Relaxed structures from a DFT study of these cases:
- tetrakis(dimethylamido)hafnium adsorbed on a full inhibitor layer of CF3COOH (bound by CF3COOH → C2OF3* + O* + ½ H2; 3.4 per nm²) on bare W(110)
- the reaction Hf(NMe2)4 → C8H23HfN4* + H* (by C-H scission; Hf(NMe2)4 = tetrakis(dimethylamido)hafnium) at a full inhibitor layer of CF3COOH (bound by CF3COOH → C2OF3* + O* + ½ H2; 3.4 per nm²) on bare W(110)
- tetrakis(dimethylamido)hafnium adsorbed on a full inhibitor layer of CF3COOH (bound by CF3COOH → C2OF3* + O* + ½ H2; 3.4 per nm²), less one molecule per cell, on bare W(110)
- the reaction Hf(NMe2)4 → C8H23HfN4* + H* (by C-H scission; Hf(NMe2)4 = tetrakis(dimethylamido)hafnium) at a full inhibitor layer of CF3COOH (bound by CF3COOH → C2OF3* + O* + ½ H2; 3.4 per nm²), less one molecule per cell, on bare W(110)

They can include metastable forms and reference structures, such as a clean host or a free molecule. Learned potentials proposed many of the starting structures, and made any amorphous part.

A slab (C18F15H24HfN4O10W84), relaxed in r2SCAN+rVV10 with the first 42 atoms held:
156
Lattice="12.9382 0 0 -5.9863 11.47 0 0 0 30" pbc="T T F"
W 3.862 0.273 6
W 11.586 0.819 6
W 6.373 1.365 6
W 1.159 1.912 6
W 8.883 2.458 6
W 3.669 3.004 6
W -1.545 3.55 6
W 6.179 4.096 6
W 0.965 4.643 6
W 8.69 5.189 6
W 3.476 5.735 6
W -1.738 6.281 6
W 5.986 6.827 6
W 0.772 7.374 6
W 8.497 7.92 6
W 3.283 8.466 6
W -1.931 9.012 6
W 5.793 9.558 6
W 0.579 10.104 6
W -4.635 10.651 6
W 3.09 11.197 6
W 0 0 8.235
W 7.724 0.546 8.235
W 2.51 1.092 8.235
W 10.235 1.639 8.235
W 5.021 2.185 8.235
W -0.193 2.731 8.235
W 7.531 3.277 8.235
W 2.317 3.823 8.235
W 10.042 4.37 8.235
W 4.828 4.916 8.235
W -0.386 5.462 8.235
W 7.338 6.008 8.235
W 2.124 6.554 8.235
W -3.09 7.101 8.235
W 4.635 7.647 8.235
W -0.579 8.193 8.235
W 7.145 8.739 8.235
W 1.931 9.285 8.235
W -3.283 9.832 8.235
W 4.441 10.378 8.235
W -0.772 10.924 8.235
W 3.692 2.994 10.415
W -1.738 6.275 10.446
W 8.514 7.926 10.445
W -1.911 9.018 10.436
W 3.871 0.277 10.466
W 11.588 0.814 10.452
W 6.376 1.381 10.51
W 1.164 1.9 10.497
W 8.896 2.457 10.476
W -1.533 3.547 10.478
W 6.155 4.117 10.499
W 0.957 4.636 10.469
W 8.67 5.181 10.5
W 3.464 5.733 10.472
W 5.98 6.84 10.478
W 0.783 7.37 10.459
W 3.296 8.477 10.495
W 5.806 9.582 10.536
W 0.594 10.13 10.498
W -4.633 10.631 10.516
W 3.072 11.211 10.49
W 2.556 1.054 12.612
W 2.425 3.757 12.632
W 2.064 6.472 12.639
W -3.055 7.116 12.562
W -0.609 8.136 12.617
W 10.291 1.785 12.702
W 5.026 2.172 12.722
W -0.224 2.715 12.676
W 7.538 3.272 12.709
W 10.021 4.395 12.687
W 4.83 4.884 12.678
W -0.361 5.486 12.677
W 7.353 6.142 12.735
W 4.561 7.712 12.682
W 7.145 8.644 12.742
W 1.869 9.244 12.72
W -3.241 9.862 12.677
W 4.371 10.497 12.713
W -0.74 10.902 12.681
W 12.845 0.139 12.772
W 7.824 0.616 12.788
H -2.237 8.323 13.76
O 6.036 0.793 13.905
O 9.056 5.808 13.869
O 2.88 7.832 13.862
O 0.176 9.479 13.896
O 2.708 10.62 13.93
C 6.04 3.635 14.224
O 0.026 4.213 14.229
C 1.377 4.757 14.177
O 6.207 5.068 14.199
C 5.619 9.138 14.181
O -4.573 9.719 14.192
C -4.476 11.179 14.158
O 9.042 1.581 14.305
C 9.032 3.012 14.257
O 5.702 10.579 14.269
H -2.145 6.529 15.533
C 1.849 0.116 15.559
C 5.717 3.193 15.645
C 1.749 5.104 15.591
F 5.144 7.312 15.591
C 5.327 8.649 15.572
F 2.045 1.434 15.671
F 4.57 2.468 15.707
C 9.357 3.538 15.652
F 10.549 4.204 15.689
F 3.002 5.562 15.695
H 8.591 8.003 15.926
H 0.848 10.788 15.864
H -0.678 7.616 15.962
F -2.985 10.975 15.987
F 8.44 4.416 16.102
F 0.934 6.057 16.136
C -1.734 7.385 16.065
F 4.24 9.222 16.111
F 6.675 2.398 16.16
F 1.641 4.037 16.405
F 6.346 8.909 16.424
F 5.562 4.227 16.477
F -5.079 11.239 16.455
F 9.453 2.561 16.556
H 1.887 8.696 16.596
H -0.523 11.443 16.749
N -2.462 8.104 16.834
C -3.896 7.796 16.896
C 0.456 10.961 16.87
H 8.883 6.747 17.148
H 7.104 0.198 17.382
H -4.382 8.433 17.632
C 1.595 8.975 17.615
N 0.343 9.705 17.607
H 2.404 9.589 18.029
H 2.97 1.439 18.231
H 1.516 8.066 18.213
Hf -1.469 9.393 18.353
H 4.709 1.21 18.467
H -0.339 6.777 18.467
C 3.727 0.982 18.882
N -2.451 11.02 18.993
H -4.571 11.1 18.972
C -0.711 6.776 19.496
H -1.378 5.91 19.6
H -3.889 9.597 19.609
C -3.746 10.686 19.565
N -1.406 8.015 19.812
H 3.656 1.464 19.866
H 0.154 6.618 20.153
H -3.843 11.057 20.595
C -1.926 8.01 21.164
H -2.647 7.194 21.312
H -2.422 8.954 21.39
H -1.119 7.872 21.895

A slab (C18F15H24HfN4O10W84), relaxed in r2SCAN+rVV10 with the first 42 atoms held:
156
Lattice="12.9382 0 0 -5.9863 11.47 0 0 0 30" pbc="T T F"
W 3.862 0.273 6
W 11.586 0.819 6
W 6.373 1.365 6
W 1.159 1.912 6
W 8.883 2.458 6
W 3.669 3.004 6
W -1.545 3.55 6
W 6.179 4.096 6
W 0.965 4.643 6
W 8.69 5.189 6
W 3.476 5.735 6
W -1.738 6.281 6
W 5.986 6.827 6
W 0.772 7.374 6
W 8.497 7.92 6
W 3.283 8.466 6
W -1.931 9.012 6
W 5.793 9.558 6
W 0.579 10.104 6
W -4.635 10.651 6
W 3.09 11.197 6
W 0 0 8.235
W 7.724 0.546 8.235
W 2.51 1.092 8.235
W 10.235 1.639 8.235
W 5.021 2.185 8.235
W -0.193 2.731 8.235
W 7.531 3.277 8.235
W 2.317 3.823 8.235
W 10.042 4.37 8.235
W 4.828 4.916 8.235
W -0.386 5.462 8.235
W 7.338 6.008 8.235
W 2.124 6.554 8.235
W -3.09 7.101 8.235
W 4.635 7.647 8.235
W -0.579 8.193 8.235
W 7.145 8.739 8.235
W 1.931 9.285 8.235
W -3.283 9.832 8.235
W 4.441 10.378 8.235
W -0.772 10.924 8.235
W 3.694 2.994 10.418
W -1.743 6.271 10.446
W 8.523 7.935 10.448
W -1.911 9.014 10.43
W 3.87 0.275 10.459
W 11.583 0.815 10.453
W 6.372 1.379 10.518
W 1.163 1.899 10.499
W 8.881 2.458 10.498
W -1.537 3.546 10.479
W 6.153 4.12 10.477
W 0.958 4.631 10.475
W 8.671 5.187 10.508
W 3.465 5.739 10.471
W 5.986 6.85 10.469
W 0.777 7.365 10.463
W 3.299 8.479 10.496
W 5.806 9.583 10.532
W 0.594 10.126 10.493
W -4.632 10.63 10.51
W 3.07 11.212 10.494
W 2.565 1.057 12.612
W 2.435 3.75 12.634
W 4.849 4.893 12.642
W 2.065 6.462 12.64
W -3.038 7.134 12.599
W -0.607 8.131 12.589
W 10.288 1.772 12.705
W 5.073 2.112 12.73
W -0.231 2.711 12.677
W 7.497 3.289 12.718
W 10.005 4.38 12.693
W -0.374 5.483 12.671
W 7.362 6.158 12.699
W 4.577 7.688 12.691
W 7.152 8.672 12.743
W 1.893 9.226 12.716
W -3.238 9.852 12.663
W 4.377 10.479 12.712
W -0.739 10.859 12.676
W 12.848 0.138 12.771
W 7.832 0.589 12.803
O 9.055 5.802 13.834
O 6.043 0.737 13.917
O 2.893 7.82 13.856
O 0.194 9.455 13.872
O 2.727 10.592 13.933
O 6.552 4.762 14.076
C -4.47 11.185 14.148
C 5.717 3.612 14.208
O 0.031 4.211 14.207
C 1.378 4.774 14.167
C 5.626 9.145 14.189
O -4.541 9.723 14.191
O 9.066 1.518 14.316
C 8.949 2.937 14.266
O 5.702 10.585 14.269
H -2.245 7.824 14.641
C 1.831 0.145 15.555
C 1.715 5.147 15.586
H -2.088 6.32 15.588
F 5.21 7.291 15.574
C 5.306 8.643 15.574
F 1.896 1.479 15.662
C 5.479 3.334 15.678
C 9.298 3.47 15.658
F 10.548 4.023 15.694
F 2.957 5.633 15.7
C -1.909 7.396 15.693
H -0.835 7.605 15.714
F 4.356 2.612 15.831
H 8.445 7.939 15.85
H 1.613 9.536 16.047
F -2.954 11.122 15.966
F 8.456 4.429 16.066
F 0.872 6.087 16.089
F 4.159 9.134 16.061
H 6.204 0.074 16.158
F 6.481 2.621 16.226
F 1.617 4.089 16.41
F 5.357 4.458 16.392
F -5.062 11.18 16.442
F 6.263 8.968 16.459
F 9.291 2.507 16.58
N -2.599 8.008 16.743
C -4.007 7.681 16.799
H 8.77 6.61 16.966
C 1.393 9.351 17.107
C 0.065 11.327 17.224
H 1.429 8.272 17.278
H 5.095 0.293 17.518
N 0.102 9.903 17.466
H 8.443 8.248 17.591
H 2.2 9.819 17.687
H 6.848 0.377 17.776
H -1.652 5.549 18.095
Hf -1.384 8.744 18.257
H -2.911 11.279 18.382
H 0.031 5.144 18.458
C -0.855 5.674 18.83
N -0.584 7.078 19.049
C -3.149 10.93 19.39
H -4.244 10.874 19.46
H 1.442 6.86 19.633
N -2.535 9.642 19.655
H -1.172 5.178 19.759
C 0.501 7.307 19.985
H 3.18 0.228 20.098
H 0.682 8.382 20.117
H 0.279 6.888 20.976
C -2.867 9.152 20.978
H -3.952 9.023 21.096
H -2.391 8.188 21.16
H -2.536 9.851 21.76

A slab (C18F15H24HfN4O10W84), relaxed in r2SCAN+rVV10 with the first 42 atoms held:
156
Lattice="12.9382 0 0 -5.9863 11.47 0 0 0 30" pbc="T T F"
W 3.862 0.273 6
W 11.586 0.819 6
W 6.373 1.365 6
W 1.159 1.912 6
W 8.883 2.458 6
W 3.669 3.004 6
W -1.545 3.55 6
W 6.179 4.096 6
W 0.965 4.643 6
W 8.69 5.189 6
W 3.476 5.735 6
W -1.738 6.281 6
W 5.986 6.827 6
W 0.772 7.374 6
W 8.497 7.92 6
W 3.283 8.466 6
W -1.931 9.012 6
W 5.793 9.558 6
W 0.579 10.104 6
W -4.635 10.651 6
W 3.09 11.197 6
W 0 0 8.235
W 7.724 0.546 8.235
W 2.51 1.092 8.235
W 10.235 1.639 8.235
W 5.021 2.185 8.235
W -0.193 2.731 8.235
W 7.531 3.277 8.235
W 2.317 3.823 8.235
W 10.042 4.37 8.235
W 4.828 4.916 8.235
W -0.386 5.462 8.235
W 7.338 6.008 8.235
W 2.124 6.554 8.235
W -3.09 7.101 8.235
W 4.635 7.647 8.235
W -0.579 8.193 8.235
W 7.145 8.739 8.235
W 1.931 9.285 8.235
W -3.283 9.832 8.235
W 4.441 10.378 8.235
W -0.772 10.924 8.235
W 11.582 0.813 10.448
W -1.762 6.277 10.417
W 8.508 7.928 10.444
W -1.913 9.021 10.437
W 3.872 0.285 10.469
W 6.373 1.386 10.512
W 1.165 1.907 10.5
W 8.897 2.46 10.484
W 3.683 3.016 10.453
W -1.538 3.547 10.473
W 6.155 4.118 10.501
W 0.966 4.635 10.469
W 8.67 5.178 10.5
W 3.466 5.734 10.476
W 5.983 6.84 10.482
W 0.782 7.368 10.454
W 3.297 8.477 10.491
W 5.805 9.58 10.532
W 0.593 10.129 10.49
W -4.633 10.632 10.513
W 3.071 11.215 10.488
W 2.577 1.01 12.6
W -0.402 5.506 12.627
W 2.121 6.439 12.64
W -3.066 7.114 12.554
W -0.608 8.131 12.602
W 10.286 1.778 12.699
W 5.031 2.178 12.729
W -0.192 2.687 12.659
W 7.546 3.279 12.709
W 2.399 3.78 12.7
W 10.073 4.399 12.719
W 4.84 4.882 12.69
W 7.358 6.134 12.741
W 4.575 7.71 12.681
W 1.88 9.24 12.7
W -3.244 9.848 12.68
W 4.372 10.497 12.706
W -0.74 10.905 12.678
W 12.842 0.135 12.763
W 7.812 0.611 12.788
W 7.147 8.644 12.751
O 2.886 7.838 13.844
H -2.239 8.323 13.754
O 6.042 0.786 13.909
O 9.065 5.801 13.872
O 0.174 9.459 13.876
O 2.706 10.615 13.919
C -4.484 11.189 14.149
O 1.01 3.585 14.189
C 6.053 3.646 14.232
C 0.973 5.046 14.181
O 6.214 5.078 14.223
C 5.611 9.139 14.184
O -4.573 9.726 14.207
O 9.035 1.572 14.304
C 9.044 3.003 14.261
O 5.702 10.579 14.264
C 1.808 0.157 15.547
H -2.395 6.585 15.541
F 2.024 1.476 15.625
C 5.71 3.186 15.644
C 1.252 5.439 15.604
F 5.057 7.33 15.594
C 5.282 8.661 15.572
F 4.571 2.445 15.674
C 9.369 3.522 15.661
F 10.567 4.179 15.704
F 1.274 6.778 15.775
H 1.157 10.322 15.933
H -0.783 7.432 15.989
F -3.058 11.013 16.036
F 8.458 4.407 16.111
F 2.423 4.96 16.066
C -1.858 7.344 16.107
F 4.205 9.27 16.091
F 6.666 2.397 16.173
H 8.622 7.284 16.315
F 0.295 4.968 16.445
F 6.295 8.89 16.441
F -5.162 11.328 16.42
F 5.523 4.21 16.482
H -0.313 11.07 16.548
F 9.454 2.54 16.561
C 0.669 10.672 16.847
N -2.464 8.112 16.929
H -4.366 8.966 16.891
C -3.917 7.988 17.048
H 7.239 0.035 17.255
H 2.266 8.514 17.301
N 0.528 9.588 17.819
H 3.35 1.46 18.091
H 8.771 7.646 18.055
C 1.802 8.991 18.169
H 5.06 1.095 18.358
Hf -1.341 9.331 18.432
H 2.499 9.753 18.538
H -0.275 6.811 18.608
C 4.059 0.973 18.772
H -4.346 11.278 18.839
N -2.242 11.04 18.943
H 1.671 8.241 18.951
C -3.576 10.832 19.481
H -1.398 5.917 19.635
C -0.71 6.772 19.615
H -3.805 9.759 19.565
H 4.02 1.505 19.732
N -1.393 8.016 19.942
H 0.114 6.564 20.31
H -3.679 11.259 20.488
C -1.97 8 21.267
H -2.71 7.195 21.374
H -2.462 8.95 21.481
H -1.199 7.84 22.032

A slab (C18F15H24HfN4O10W84), relaxed in r2SCAN+rVV10 with the first 42 atoms held:
156
Lattice="12.9382 0 0 -5.9863 11.47 0 0 0 30" pbc="T T F"
W 3.862 0.273 6
W 11.586 0.819 6
W 6.373 1.365 6
W 1.159 1.912 6
W 8.883 2.458 6
W 3.669 3.004 6
W -1.545 3.55 6
W 6.179 4.096 6
W 0.965 4.643 6
W 8.69 5.189 6
W 3.476 5.735 6
W -1.738 6.281 6
W 5.986 6.827 6
W 0.772 7.374 6
W 8.497 7.92 6
W 3.283 8.466 6
W -1.931 9.012 6
W 5.793 9.558 6
W 0.579 10.104 6
W -4.635 10.651 6
W 3.09 11.197 6
W 0 0 8.235
W 7.724 0.546 8.235
W 2.51 1.092 8.235
W 10.235 1.639 8.235
W 5.021 2.185 8.235
W -0.193 2.731 8.235
W 7.531 3.277 8.235
W 2.317 3.823 8.235
W 10.042 4.37 8.235
W 4.828 4.916 8.235
W -0.386 5.462 8.235
W 7.338 6.008 8.235
W 2.124 6.554 8.235
W -3.09 7.101 8.235
W 4.635 7.647 8.235
W -0.579 8.193 8.235
W 7.145 8.739 8.235
W 1.931 9.285 8.235
W -3.283 9.832 8.235
W 4.441 10.378 8.235
W -0.772 10.924 8.235
W 11.582 0.809 10.448
W -1.762 6.277 10.42
W -1.914 9.018 10.436
W 3.871 0.285 10.467
W 6.374 1.388 10.51
W 1.166 1.904 10.5
W 8.897 2.46 10.483
W 3.684 3.016 10.45
W -1.536 3.545 10.469
W 6.157 4.121 10.496
W 0.967 4.632 10.469
W 8.674 5.185 10.506
W 3.462 5.735 10.474
W 5.985 6.842 10.481
W 0.774 7.368 10.465
W 8.515 7.928 10.45
W 3.295 8.478 10.493
W 5.807 9.577 10.531
W 0.59 10.129 10.493
W -4.633 10.629 10.507
W 3.071 11.213 10.49
W 2.58 1.011 12.6
W -0.399 5.504 12.62
W 2.125 6.433 12.64
W -3.059 7.121 12.594
W -0.615 8.135 12.594
W 10.286 1.77 12.696
W 5.033 2.173 12.723
W -0.198 2.682 12.654
W 7.543 3.276 12.699
W 2.399 3.781 12.697
W 10.077 4.385 12.719
W 4.836 4.881 12.681
W 7.352 6.137 12.737
W 4.576 7.71 12.684
W 1.893 9.234 12.702
W -3.244 9.838 12.665
W 4.369 10.49 12.711
W -0.746 10.892 12.681
W 12.842 0.132 12.761
W 7.809 0.604 12.784
W 7.146 8.648 12.75
O 9.058 5.773 13.846
O 2.889 7.831 13.846
O 6.041 0.786 13.899
O 0.183 9.459 13.861
O 2.706 10.614 13.919
C -4.477 11.175 14.133
O 0.998 3.57 14.17
C 6.044 3.675 14.219
C 0.977 5.029 14.175
O 6.215 5.101 14.21
C 5.613 9.14 14.19
O -4.553 9.712 14.199
O 9.031 1.554 14.296
C 9.029 2.981 14.253
O 5.702 10.579 14.261
H -2.223 7.816 14.645
C 1.787 0.167 15.534
F 2.036 1.487 15.57
F 4.555 2.459 15.629
C 5.672 3.232 15.629
C 1.278 5.394 15.603
H -1.991 6.368 15.648
F 5.127 7.314 15.59
C 5.28 8.657 15.579
C 9.346 3.495 15.659
F 10.562 4.111 15.714
C -1.868 7.454 15.716
H -0.813 7.732 15.737
F 1.294 6.724 15.794
H 8.419 7.807 15.913
F 2.465 4.913 16.023
F 8.449 4.403 16.077
F 4.158 9.201 16.07
F -3.111 11.016 16.065
H 0.364 11.402 16.101
F 6.636 2.487 16.191
F 5.43 4.265 16.436
F 0.345 4.885 16.438
H 1.617 9.288 16.385
F -5.22 11.394 16.367
F 6.26 8.949 16.457
F 9.384 2.516 16.562
N -2.6 8.061 16.736
C 8.972 7.593 16.837
H 8.927 6.513 17.011
C 0.06 11.321 17.152
H 5.073 0.341 17.252
C 1.293 9.296 17.434
N 0.003 9.935 17.571
H 6.775 0.418 17.748
H 8.448 8.1 17.652
H 1.265 8.268 17.794
H 2.063 9.837 18.004
H -0.485 6.565 18.102
Hf -1.748 9.194 18.265
H -4.82 10.167 18.704
H 1.506 0.409 18.955
C -0.588 6.579 19.19
N -2.833 10.589 19.244
C -4.249 10.867 19.317
H -1.154 5.68 19.472
H 0.419 6.486 19.62
N -1.255 7.786 19.637
H 3.812 1.092 19.661
C 3.939 0.061 20.022
H -0.978 11.293 19.961
H -4.618 10.793 20.35
H 3.659 0.04 21.084
C -1.44 7.81 21.07
H -2.041 6.955 21.409
H -1.949 8.725 21.375
H -0.477 7.758 21.599

A slab (C10F15O10W84), relaxed in r2SCAN+rVV10 with the first 42 atoms held:
119
Lattice="12.9382 0 0 -5.9863 11.47 0 0 0 25" pbc="T T F"
W 3.862 0.273 6
W 11.586 0.819 6
W 6.373 1.365 6
W 1.159 1.912 6
W 8.883 2.458 6
W 3.669 3.004 6
W -1.545 3.55 6
W 6.179 4.096 6
W 0.965 4.643 6
W 8.69 5.189 6
W 3.476 5.735 6
W -1.738 6.281 6
W 5.986 6.827 6
W 0.772 7.374 6
W 8.497 7.92 6
W 3.283 8.466 6
W -1.931 9.012 6
W 5.793 9.558 6
W 0.579 10.104 6
W -4.635 10.651 6
W 3.09 11.197 6
W 0 0 8.235
W 7.724 0.546 8.235
W 2.51 1.092 8.235
W 10.235 1.639 8.235
W 5.021 2.185 8.235
W -0.193 2.731 8.235
W 7.531 3.277 8.235
W 2.317 3.823 8.235
W 10.042 4.37 8.235
W 4.828 4.916 8.235
W -0.386 5.462 8.235
W 7.338 6.008 8.235
W 2.124 6.554 8.235
W -3.09 7.101 8.235
W 4.635 7.647 8.235
W -0.579 8.193 8.235
W 7.145 8.739 8.235
W 1.931 9.285 8.235
W -3.283 9.832 8.235
W 4.441 10.378 8.235
W -0.772 10.924 8.235
W -1.76 6.278 10.415
W 8.513 7.928 10.442
W -1.913 9.019 10.432
W 3.867 0.284 10.474
W 11.583 0.812 10.451
W 6.376 1.387 10.51
W 1.165 1.904 10.507
W 8.897 2.459 10.482
W 3.682 3.013 10.456
W -1.536 3.546 10.477
W 6.152 4.119 10.496
W 0.968 4.632 10.469
W 8.669 5.18 10.499
W 3.462 5.733 10.476
W 5.979 6.84 10.478
W 0.772 7.369 10.465
W 3.296 8.477 10.495
W 5.805 9.577 10.528
W 0.592 10.131 10.493
W -4.632 10.632 10.507
W 3.073 11.212 10.492
W 2.57 1.01 12.613
W -0.41 5.515 12.624
W 2.119 6.436 12.638
W -3.062 7.117 12.556
W -0.62 8.13 12.595
W 10.288 1.771 12.7
W 5.031 2.17 12.73
W -0.193 2.688 12.666
W 7.547 3.275 12.691
W 2.39 3.783 12.702
W 10.078 4.384 12.715
W 4.837 4.876 12.687
W 7.349 6.132 12.725
W 4.582 7.698 12.69
W 7.149 8.651 12.728
W 1.894 9.225 12.708
W -3.237 9.817 12.67
W 4.371 10.487 12.712
W -0.743 10.888 12.679
W 12.844 0.133 12.765
W 7.81 0.604 12.789
O 9.051 5.809 13.826
O 2.891 7.831 13.841
O 0.187 9.458 13.846
O 6.044 0.778 13.893
O 2.715 10.614 13.914
C -4.477 11.13 14.131
C 9.031 2.983 14.241
O 0.999 3.608 14.185
C 6.056 3.627 14.218
O 6.237 5.049 14.199
C 0.963 5.065 14.17
C 5.626 9.137 14.172
O -4.568 9.678 14.188
O 9.03 1.562 14.305
O 5.715 10.57 14.255
C 1.827 0.136 15.525
F 2.151 1.451 15.48
F 10.562 4.277 15.539
F 5.098 7.282 15.507
F 4.592 2.42 15.644
C 5.727 3.163 15.638
C 9.402 3.555 15.616
C 1.201 5.516 15.594
C 5.35 8.616 15.564
F 1.04 6.841 15.714
F 2.444 5.209 16.023
F 6.69 2.384 16.146
F 8.47 4.393 16.081
F 4.303 9.209 16.138
F -3.116 10.951 16.058
F 0.796 0.002 16.361
F 0.34 4.92 16.43
F 6.407 8.784 16.368
F 9.601 2.602 16.518
F 5.534 4.188 16.462

A slab (C18F15H24HfN4O10W84), relaxed in r2SCAN+rVV10 with the first 42 atoms held:
156
Lattice="12.9382 0 0 -5.9863 11.47 0 0 0 30" pbc="T T F"
W 3.862 0.273 6
W 11.586 0.819 6
W 6.373 1.365 6
W 1.159 1.912 6
W 8.883 2.458 6
W 3.669 3.004 6
W -1.545 3.55 6
W 6.179 4.096 6
W 0.965 4.643 6
W 8.69 5.189 6
W 3.476 5.735 6
W -1.738 6.281 6
W 5.986 6.827 6
W 0.772 7.374 6
W 8.497 7.92 6
W 3.283 8.466 6
W -1.931 9.012 6
W 5.793 9.558 6
W 0.579 10.104 6
W -4.635 10.651 6
W 3.09 11.197 6
W 0 0 8.235
W 7.724 0.546 8.235
W 2.51 1.092 8.235
W 10.235 1.639 8.235
W 5.021 2.185 8.235
W -0.193 2.731 8.235
W 7.531 3.277 8.235
W 2.317 3.823 8.235
W 10.042 4.37 8.235
W 4.828 4.916 8.235
W -0.386 5.462 8.235
W 7.338 6.008 8.235
W 2.124 6.554 8.235
W -3.09 7.101 8.235
W 4.635 7.647 8.235
W -0.579 8.193 8.235
W 7.145 8.739 8.235
W 1.931 9.285 8.235
W -3.283 9.832 8.235
W 4.441 10.378 8.235
W -0.772 10.924 8.235
W 3.692 2.994 10.416
W -1.738 6.275 10.445
W 8.514 7.927 10.444
W -1.911 9.021 10.436
W 3.871 0.277 10.467
W 11.587 0.814 10.451
W 6.377 1.382 10.51
W 1.164 1.9 10.497
W 8.895 2.458 10.477
W -1.534 3.548 10.478
W 6.155 4.117 10.499
W 0.958 4.636 10.47
W 8.67 5.181 10.5
W 3.463 5.731 10.473
W 5.979 6.84 10.478
W 0.784 7.37 10.458
W 3.296 8.477 10.494
W 5.806 9.582 10.536
W 0.593 10.129 10.497
W -4.632 10.632 10.516
W 3.072 11.212 10.489
W 2.556 1.052 12.615
W 2.427 3.756 12.632
W 2.063 6.472 12.639
W -3.056 7.117 12.558
W -0.607 8.135 12.613
W 10.29 1.787 12.703
W 5.026 2.172 12.724
W -0.224 2.715 12.675
W 7.538 3.273 12.707
W 10.022 4.396 12.686
W 4.832 4.885 12.678
W -0.362 5.486 12.676
W 7.354 6.14 12.733
W 4.564 7.71 12.681
W 7.148 8.645 12.743
W 1.87 9.244 12.718
W -3.242 9.861 12.683
W 4.37 10.498 12.711
W -0.742 10.902 12.681
W 12.843 0.137 12.765
W 7.823 0.615 12.787
H -2.24 8.337 13.752
O 6.038 0.789 13.907
O 9.057 5.813 13.869
O 2.881 7.833 13.86
O 0.175 9.476 13.892
O 2.709 10.62 13.929
C 6.039 3.618 14.224
O 0.029 4.214 14.226
C 1.379 4.763 14.176
O 6.218 5.05 14.196
C 5.618 9.137 14.177
O -4.575 9.724 14.201
C -4.485 11.185 14.156
O 9.04 1.584 14.306
C 9.034 3.015 14.256
O 5.703 10.577 14.264
H -2.305 6.596 15.541
C 1.798 0.142 15.559
C 5.719 3.176 15.646
C 9.36 3.547 15.65
C 1.744 5.113 15.591
F 5.117 7.314 15.582
C 5.318 8.649 15.566
F 2.009 1.458 15.66
F 4.572 2.451 15.704
F 10.549 4.219 15.68
F 2.997 5.571 15.701
H 0.991 10.573 15.858
H -0.738 7.537 15.965
F -3.066 10.993 16.047
F 8.44 4.422 16.1
F 0.927 6.07 16.13
C -1.806 7.39 16.093
F 4.239 9.237 16.102
F 6.677 2.382 16.164
H 8.673 7.228 16.298
F 1.631 4.05 16.409
F 6.337 8.89 16.423
F -5.174 11.296 16.424
F 5.561 4.211 16.478
F 9.464 2.573 16.555
H -0.381 11.285 16.695
H 2.027 8.509 16.754
N -2.449 8.131 16.912
H -4.385 8.897 16.903
C 0.598 10.809 16.85
C -3.892 7.937 17.04
H 7.243 0.079 17.319
C 1.724 8.867 17.744
N 0.478 9.601 17.666
H 8.82 7.568 18.044
H 3.317 1.513 18.138
H 2.531 9.505 18.123
H 1.627 8.006 18.407
Hf -1.351 9.389 18.397
H 5.027 1.198 18.47
H -0.317 6.785 18.574
C 4.014 1.033 18.838
H -4.354 11.282 18.836
N -2.246 11.086 18.965
H -3.792 9.747 19.506
C -3.585 10.828 19.472
C -0.714 6.795 19.596
H -1.406 5.946 19.682
H 3.918 1.539 19.807
N -1.383 8.053 19.893
H 0.131 6.614 20.272
H -3.715 11.206 20.495
C -1.94 8.074 21.228
H -2.683 7.277 21.365
H -2.421 9.032 21.427
H -1.159 7.926 21.985
